Relaxed structures: RbAgF2

In RbAgF2, every Rb atom was replaced by Na, K or Cs. Each began in the structure of RbAgF2, and the atoms and the lattice relaxed within its symmetry.

RbAgF2 (R-3m), relaxed in LDA (Quantum ESPRESSO):
{"group": "R-3m", "cell": {"a": 3.828, "c": 20.722}, "sites": [["Ag", "3b", 0, 0, 0.5], ["F", "6c", 0, 0, 0.404], ["Rb", "3a", 0, 0, 0]]}

NaAgF2 (R-3m), relaxed in LDA (Quantum ESPRESSO):
{"group": "R-3m", "cell": {"a": 3.13, "c": 19.512}, "sites": [["Ag", "3b", 0, 0, 0.5], ["F", "6c", 0, 0, 0.3969], ["Na", "3a", 0, 0, 0]]}

KAgF2 (R-3m), relaxed in r2SCAN (our DFT code):
{"group": "R-3m", "cell": {"a": 3.745, "c": 20.8}, "sites": [["Ag", "3b", 0, 0, 0.5], ["F", "6c", 0, 0, 0.4021], ["K", "3a", 0, 0, 0]]}

KAgF2 (R-3m), relaxed in PBEsol (our DFT code):
{"group": "R-3m", "cell": {"a": 3.8, "c": 20.391}, "sites": [["Ag", "3b", 0, 0, 0.5], ["F", "6c", 0, 0, 0.401], ["K", "3a", 0, 0, 0]]}

KAgF2 (R-3m), relaxed in LDA (Quantum ESPRESSO):
{"group": "R-3m", "cell": {"a": 3.543, "c": 20.549}, "sites": [["Ag", "3b", 0, 0, 0.5], ["F", "6c", 0, 0, 0.4028], ["K", "3a", 0, 0, 0]]}

CsAgF2 (R-3m), relaxed in r2SCAN (our DFT code):
{"group": "R-3m", "cell": {"a": 4.393, "c": 21.268}, "sites": [["Ag", "3b", 0, 0, 0.5], ["Cs", "3a", 0, 0, 0], ["F", "6c", 0, 0, 0.4047]]}

CsAgF2 (R-3m), relaxed in PBEsol (our DFT code):
{"group": "R-3m", "cell": {"a": 4.439, "c": 20.674}, "sites": [["Ag", "3b", 0, 0, 0.5], ["Cs", "3a", 0, 0, 0], ["F", "6c", 0, 0, 0.4028]]}

CsAgF2 (R-3m), relaxed in LDA (Quantum ESPRESSO):
{"group": "R-3m", "cell": {"a": 4.184, "c": 20.755}, "sites": [["Ag", "3b", 0, 0, 0.5], ["Cs", "3a", 0, 0, 0], ["F", "6c", 0, 0, 0.4044]]}

CsAgF2 (R-3m), held on the lattice of RbAgF2, relaxed in r2SCAN (our DFT code):
{"group": "R-3m", "cell": {"a": 4.032, "c": 21.067}, "sites": [["Ag", "3b", 0, 0, 0.5], ["Cs", "3a", 0, 0, 0], ["F", "6c", 0, 0, 0.4056]]}

CsAgF2 (R-3m), held on the lattice of RbAgF2, relaxed in PBEsol (our DFT code):
{"group": "R-3m", "cell": {"a": 4.096, "c": 20.547}, "sites": [["Ag", "3b", 0, 0, 0.5], ["Cs", "3a", 0, 0, 0], ["F", "6c", 0, 0, 0.4037]]}

CsAgF2 (R-3m), held on the lattice of RbAgF2, relaxed in LDA (Quantum ESPRESSO):
{"group": "R-3m", "cell": {"a": 3.828, "c": 20.723}, "sites": [["Ag", "3b", 0, 0, 0.5], ["Cs", "3a", 0, 0, 0], ["F", "6c", 0, 0, 0.4061]]}
